Relaxed structures from a DFT study of gaseous AsN; name: arsenic mononitride

They can include metastable forms and fragments. An ion may have rearranged or come apart. Learned potentials proposed many of the starting structures.

The neutral form of the molecule with SMILES [As]#N (1 As and 1 N atoms, singlet), relaxed in ωB97X-D3(BJ):
2
pbc="F F F"
As 0.788 0.113 -0.027
N -0.788 -0.113 0.027

The cation of the molecule with SMILES [As]#N (1 As and 1 N atoms, charge +1, doublet), relaxed in ωB97X-D3(BJ):
2
pbc="F F F"
As 0.828 0.119 -0.035
N -0.828 -0.119 0.035

The anion of the molecule with SMILES [As]#N (1 As and 1 N atoms, charge -1, doublet), relaxed in ωB97X-D3(BJ):
2
pbc="F F F"
As 0.82 0.123 -0.065
N -0.82 -0.123 0.065
